Relaxed structures from a DFT study of Te on Si's site next to a vacancy of Si in Si (Fd-3m)

They can include metastable forms and reference structures, such as a clean host or a free molecule. Learned potentials proposed many of the starting structures, and made any amorphous part.

A periodic cell (Si214Te, net moment 2 μB), relaxed in HSE06:
215
Lattice="16.3327 0 0 0 0 16.3327 0 -16.3327 0" pbc="T T T"
Si 0.685 -15.652 0.684
Si 11.576 -15.654 0.683
Si 6.128 -15.649 0.676
Si 3.406 -12.927 0.676
Si 8.849 -12.931 0.677
Si 14.296 -12.935 0.685
Si 0.684 -10.212 0.683
Si 6.124 -10.206 0.677
Si 11.57 -10.21 0.681
Si 3.401 -7.479 0.683
Si 8.845 -7.485 0.681
Si 14.29 -7.49 0.684
Si 0.681 -4.762 0.685
Si 6.12 -4.759 0.685
Si 11.565 -4.764 0.684
Si 3.403 -2.037 0.684
Si 8.843 -2.039 0.683
Si 14.293 -2.041 0.685
Si 4.768 -14.287 2.035
Si 10.213 -14.29 2.04
Si 15.659 -14.294 2.05
Si 2.044 -11.572 2.043
Si 7.488 -11.567 2.038
Si 12.933 -11.571 2.042
Si 15.654 -8.851 2.043
Si 4.764 -8.842 2.04
Si 10.209 -8.846 2.041
Si 7.484 -6.122 2.042
Si 12.93 -6.125 2.043
Si 4.761 -3.396 2.05
Si 10.204 -3.401 2.043
Si 15.659 -3.396 2.046
Si 2.047 -0.675 2.049
Si 7.482 -0.678 2.043
Si 2.046 -6.112 2.052
Si 12.943 -0.677 2.052
Si 14.317 -15.661 3.425
Si 3.413 -15.642 3.402
Si 8.849 -15.649 3.399
Si 0.692 -12.939 3.41
Si 6.128 -12.927 3.397
Si 11.576 -12.933 3.404
Si 3.406 -10.205 3.399
Si 8.849 -10.206 3.402
Si 14.296 -10.214 3.406
Si 0.685 -7.487 3.399
Si 6.122 -7.479 3.404
Si 11.569 -7.486 3.404
Si 8.841 -4.759 3.406
Si 14.294 -4.76 3.399
Si 3.394 -4.737 3.425
Si 0.685 -2.037 3.412
Si 6.116 -2.03 3.41
Si 11.568 -2.037 3.399
Si 2.044 -14.306 4.777
Si 7.49 -14.287 4.758
Si 12.944 -14.294 4.765
Si 4.768 -11.564 4.758
Si 10.213 -11.569 4.761
Si 15.659 -11.579 4.765
Si 2.043 -8.848 4.763
Si 7.486 -8.842 4.761
Si 12.933 -8.848 4.762
Si 4.76 -6.111 4.765
Si 10.206 -6.122 4.762
Si 15.654 -6.125 4.757
Si 7.476 -3.396 4.765
Si 12.93 -3.401 4.757
Si 2.071 -3.333 4.806
Si 4.748 -0.678 4.777
Si 10.207 -0.679 4.763
Si 15.722 -0.651 4.806
Si 11.571 -15.65 6.121
Si 6.124 -15.642 6.112
Si 14.318 -12.955 6.132
Si 3.413 -12.931 6.112
Si 8.849 -12.928 6.12
Si 0.685 -10.213 6.123
Si 6.127 -10.206 6.12
Si 11.576 -10.212 6.125
Si 3.405 -7.483 6.121
Si 8.843 -7.479 6.125
Si 14.296 -7.487 6.123
Si 0.707 -4.763 6.101
Si 11.568 -4.759 6.123
Si 6.1 -4.737 6.132
Si 8.842 -2.037 6.123
Si 14.292 -2.015 6.101
Si 0.847 -15.735 6.205
Si 3.32 -1.876 6.204
Si 15.558 -3.497 7.421
Si 4.749 -14.306 7.48
Si 10.207 -14.292 7.483
Si 15.723 -14.336 7.454
Si 2.047 -11.578 7.479
Si 7.482 -11.573 7.482
Si 12.943 -11.581 7.48
Si 10.203 -8.852 7.481
Si 15.653 -8.854 7.482
Si 4.763 -8.848 7.483
Si 2.039 -6.128 7.487
Si 7.473 -6.112 7.48
Si 12.916 -6.139 7.479
Si 10.201 -3.402 7.482
Si 4.719 -3.332 7.455
Si 7.477 -0.675 7.479
Si 12.927 -0.683 7.487
Si 3.323 -15.731 8.685
Te 0.822 -1.9 8.705
Si 8.842 -15.652 8.84
Si 14.292 -15.63 8.819
Si 0.685 -12.941 8.84
Si 6.116 -12.939 8.834
Si 11.568 -12.928 8.841
Si 3.403 -10.213 8.84
Si 8.843 -10.212 8.842
Si 14.293 -10.214 8.844
Si 0.682 -7.495 8.844
Si 6.127 -7.487 8.841
Si 11.559 -7.495 8.848
Si 3.425 -4.763 8.819
Si 8.841 -4.762 8.845
Si 6.114 -2.038 8.84
Si 11.559 -2.04 8.844
Si 14.259 -4.796 8.875
Si 2.069 -14.335 10.137
Si 4.72 -0.653 10.137
Si 7.476 -14.294 10.2
Si 12.93 -14.286 10.204
Si 4.761 -11.579 10.2
Si 10.204 -11.572 10.204
Si 15.659 -11.575 10.199
Si 2.044 -8.854 10.205
Si 7.482 -8.851 10.204
Si 12.926 -8.856 10.205
Si 4.769 -6.125 10.204
Si 10.199 -6.128 10.205
Si 15.648 -6.149 10.211
Si 7.48 -3.396 10.199
Si 12.906 -3.407 10.211
Si 10.201 -0.678 10.205
Si 2.104 -3.498 10.302
Si 15.557 -0.618 10.302
Si 6.1 -15.661 11.541
Si 3.394 -12.954 11.541
Si 11.568 -15.652 11.563
Si 0.706 -15.631 11.567
Si 8.841 -12.935 11.563
Si 14.294 -12.928 11.564
Si 0.681 -10.214 11.566
Si 6.12 -10.214 11.563
Si 11.565 -10.214 11.568
Si 3.402 -7.487 11.563
Si 8.841 -7.49 11.568
Si 14.283 -7.5 11.576
Si 0.651 -4.797 11.6
Si 6.127 -4.761 11.564
Si 11.555 -4.772 11.576
Si 14.258 -2.071 11.6
Si 3.424 -2.016 11.567
Si 8.841 -2.041 11.566
Si 4.76 -14.294 12.915
Si 10.206 -14.291 12.925
Si 15.654 -14.286 12.929
Si 2.046 -11.581 12.916
Si 7.484 -11.571 12.925
Si 12.93 -11.572 12.929
Si 15.654 -8.856 12.932
Si 4.764 -8.848 12.925
Si 10.205 -8.85 12.928
Si 2.047 -6.14 12.943
Si 7.483 -6.125 12.929
Si 12.926 -6.129 12.933
Si 4.769 -3.401 12.929
Si 10.199 -3.401 12.932
Si 2.039 -0.683 12.932
Si 7.474 -0.677 12.916
Si 12.915 -0.676 12.943
Si 15.647 -3.407 12.953
Si 3.405 -15.65 14.287
Si 8.843 -15.654 14.283
Si 14.296 -15.652 14.291
Si 0.685 -12.928 14.29
Si 6.122 -12.933 14.282
Si 11.569 -12.933 14.289
Si 3.401 -10.212 14.283
Si 8.845 -10.21 14.289
Si 14.29 -10.213 14.293
Si 0.678 -7.496 14.299
Si 6.122 -7.486 14.289
Si 11.565 -7.49 14.294
Si 3.402 -4.759 14.291
Si 8.841 -4.764 14.293
Si 14.283 -4.772 14.303
Si 0.682 -2.04 14.299
Si 6.127 -2.037 14.29
Si 11.559 -2.044 14.299
Si 7.486 -14.291 15.645
Si 4.764 -11.569 15.645
Si 10.209 -11.57 15.65
Si 7.485 -8.846 15.65
Si 2.043 -14.292 15.651
Si 12.933 -14.291 15.652
Si 15.654 -11.572 15.655
Si 2.045 -8.852 15.656
Si 12.93 -8.849 15.653
Si 4.764 -6.122 15.652
Si 10.205 -6.125 15.653
Si 15.654 -6.129 15.659
Si 2.044 -3.402 15.657
Si 7.483 -3.401 15.655
Si 12.926 -3.401 15.659
Si 4.763 -0.679 15.651
Si 10.203 -0.677 15.656
Si 15.653 -0.678 15.657

A periodic cell (Si214Te, charge -1, net moment 1 μB), relaxed in HSE06:
215
Lattice="16.3327 0 0 0 0 16.3327 0 -16.3327 0" pbc="T T T"
Si 0.674 -15.661 0.677
Si 6.119 -15.662 0.674
Si 11.567 -15.659 0.686
Si 3.395 -12.94 0.672
Si 8.844 -12.934 0.683
Si 14.287 -12.939 0.69
Si 0.675 -10.203 0.683
Si 6.121 -10.211 0.68
Si 11.567 -10.21 0.686
Si 3.399 -7.483 0.674
Si 8.845 -7.488 0.682
Si 14.29 -7.479 0.686
Si 0.677 -4.762 0.68
Si 6.121 -4.766 0.677
Si 11.57 -4.762 0.685
Si 3.396 -2.048 0.674
Si 8.848 -2.048 0.679
Si 14.291 -2.045 0.682
Si 4.764 -14.293 2.035
Si 10.207 -14.295 2.046
Si 15.649 -14.307 2.05
Si 2.039 -11.573 2.035
Si 7.485 -11.57 2.042
Si 12.928 -11.573 2.049
Si 4.761 -8.845 2.038
Si 10.208 -8.847 2.046
Si 15.65 -8.843 2.047
Si 2.036 -6.129 2.039
Si 7.485 -6.124 2.042
Si 4.758 -3.407 2.04
Si 15.649 -3.406 2.05
Si 2.035 -0.69 2.039
Si 7.49 -0.684 2.037
Si 12.928 -0.69 2.049
Si 12.933 -6.116 2.053
Si 10.219 -3.401 2.056
Si 3.4 -15.657 3.391
Si 8.853 -15.662 3.408
Si 14.288 -15.667 3.418
Si 0.672 -12.929 3.4
Si 6.126 -12.935 3.402
Si 11.569 -12.936 3.41
Si 3.4 -10.212 3.396
Si 8.847 -10.21 3.406
Si 14.289 -10.207 3.408
Si 0.677 -7.483 3.41
Si 6.125 -7.488 3.402
Si 11.571 -7.484 3.407
Si 3.399 -4.772 3.402
Si 8.85 -4.766 3.406
Si 14.296 -4.761 3.427
Si 6.132 -2.05 3.395
Si 11.595 -2.053 3.436
Si 0.683 -2.047 3.414
Si 4.781 -0.668 4.746
Si 2.06 -14.277 4.754
Si 7.492 -14.293 4.763
Si 12.927 -14.301 4.775
Si 4.769 -11.565 4.758
Si 10.209 -11.571 4.77
Si 15.647 -11.573 4.771
Si 2.04 -8.854 4.76
Si 7.489 -8.845 4.766
Si 12.932 -8.843 4.772
Si 4.761 -6.133 4.766
Si 10.218 -6.118 4.772
Si 15.664 -6.118 4.782
Si 2.019 -3.437 4.773
Si 7.487 -3.406 4.769
Si 12.985 -3.385 4.827
Si 10.219 -0.685 4.775
Si 15.633 -0.717 4.789
Si 6.136 -15.657 6.127
Si 11.59 -15.675 6.147
Si 0.614 -15.578 6.071
Si 3.401 -12.913 6.126
Si 8.855 -12.939 6.132
Si 14.283 -12.932 6.134
Si 0.675 -10.207 6.127
Si 6.131 -10.212 6.127
Si 11.568 -10.206 6.13
Si 3.403 -7.502 6.124
Si 8.853 -7.483 6.128
Si 14.293 -7.48 6.133
Si 6.124 -4.772 6.127
Si 11.586 -4.76 6.138
Si 3.465 -2.096 6.061
Si 8.853 -2.048 6.131
Si 0.653 -4.755 6.185
Si 14.396 -2.095 6.262
Si 4.773 -14.277 7.467
Si 10.217 -14.303 7.493
Si 15.612 -14.294 7.53
Si 2.034 -11.565 7.493
Si 7.492 -11.573 7.488
Si 12.921 -11.57 7.495
Si 4.767 -8.854 7.487
Si 10.211 -8.842 7.493
Si 15.649 -8.848 7.492
Si 2.049 -6.141 7.478
Si 7.488 -6.128 7.491
Si 12.952 -6.108 7.505
Si 4.754 -3.437 7.508
Si 10.219 -3.401 7.497
Si 7.488 -0.69 7.492
Si 12.974 -0.682 7.517
Si 15.87 -3.343 7.717
Te 1.823 -0.883 7.704
Si 6.117 -7.483 8.85
Si 8.847 -4.762 8.85
Si 14.337 -4.74 8.847
Si 6.113 -2.047 8.844
Si 8.85 -15.661 8.853
Si 14.322 -15.694 8.933
Si 3.456 -15.578 8.913
Si 0.676 -12.93 8.851
Si 6.127 -12.929 8.855
Si 11.562 -12.931 8.859
Si 3.4 -10.207 8.851
Si 8.844 -10.203 8.852
Si 14.286 -10.21 8.852
Si 0.676 -7.484 8.851
Si 11.576 -7.477 8.851
Si 3.342 -4.755 8.873
Si 11.59 -2.046 8.857
Si 1.809 -3.343 9.989
Si 15.805 -0.815 10.054
Si 1.997 -14.294 10.248
Si 7.477 -14.307 10.211
Si 12.928 -14.293 10.207
Si 4.756 -11.572 10.213
Si 10.195 -11.571 10.212
Si 15.643 -11.573 10.217
Si 12.921 -8.853 10.215
Si 2.035 -8.848 10.211
Si 7.48 -8.843 10.209
Si 4.745 -6.118 10.195
Si 10.212 -6.119 10.213
Si 15.637 -6.137 10.222
Si 7.477 -3.406 10.21
Si 12.964 -3.395 10.22
Si 4.738 -0.717 10.227
Si 10.216 -0.688 10.212
Si 0.595 -15.694 11.537
Si 0.681 -4.74 11.523
Si 3.265 -2.095 11.463
Si 14.347 -1.982 11.513
Si 6.109 -15.667 11.572
Si 11.574 -15.654 11.575
Si 3.393 -12.932 11.576
Si 8.837 -12.939 11.572
Si 14.28 -12.935 11.579
Si 0.675 -10.21 11.573
Si 6.119 -10.207 11.571
Si 11.557 -10.212 11.574
Si 3.394 -7.48 11.567
Si 8.841 -7.479 11.57
Si 14.283 -7.498 11.577
Si 6.1 -4.761 11.564
Si 11.581 -4.754 11.566
Si 8.845 -2.045 11.569
Si 4.752 -14.301 12.933
Si 10.204 -14.299 12.932
Si 15.653 -14.293 12.931
Si 2.032 -11.57 12.939
Si 7.478 -11.573 12.931
Si 12.924 -11.569 12.936
Si 15.645 -8.853 12.939
Si 4.755 -8.843 12.928
Si 10.2 -8.844 12.933
Si 2.022 -6.108 12.907
Si 7.474 -6.116 12.927
Si 12.926 -6.125 12.933
Si 4.7 -3.385 12.874
Si 10.21 -3.404 12.931
Si 15.639 -3.395 12.895
Si 2.01 -0.683 12.886
Si 7.478 -0.69 12.932
Si 12.948 -0.696 12.912
Si 3.38 -15.675 14.27
Si 8.841 -15.659 14.293
Si 14.285 -15.654 14.286
Si 0.668 -12.931 14.298
Si 6.117 -12.936 14.291
Si 11.564 -12.935 14.296
Si 3.397 -10.206 14.292
Si 8.841 -10.21 14.292
Si 14.285 -10.212 14.302
Si 0.676 -7.478 14.283
Si 6.12 -7.484 14.289
Si 11.565 -7.484 14.295
Si 3.389 -4.76 14.273
Si 8.842 -4.762 14.289
Si 14.294 -4.754 14.279
Si 6.091 -2.053 14.264
Si 0.67 -2.047 14.27
Si 11.575 -2.036 14.285
Si 2.034 -14.303 15.643
Si 2.034 -8.843 15.649
Si 4.755 -6.118 15.641
Si 15.646 -6.119 15.648
Si 2.03 -3.401 15.641
Si 7.471 -3.401 15.641
Si 12.929 -3.404 15.649
Si 4.752 -0.685 15.641
Si 15.647 -0.688 15.643
Si 7.481 -14.295 15.653
Si 12.928 -14.299 15.656
Si 4.757 -11.571 15.651
Si 10.205 -11.571 15.655
Si 15.648 -11.571 15.664
Si 7.481 -8.847 15.652
Si 12.927 -8.844 15.66
Si 10.204 -6.122 15.656
Si 10.208 -0.687 15.651
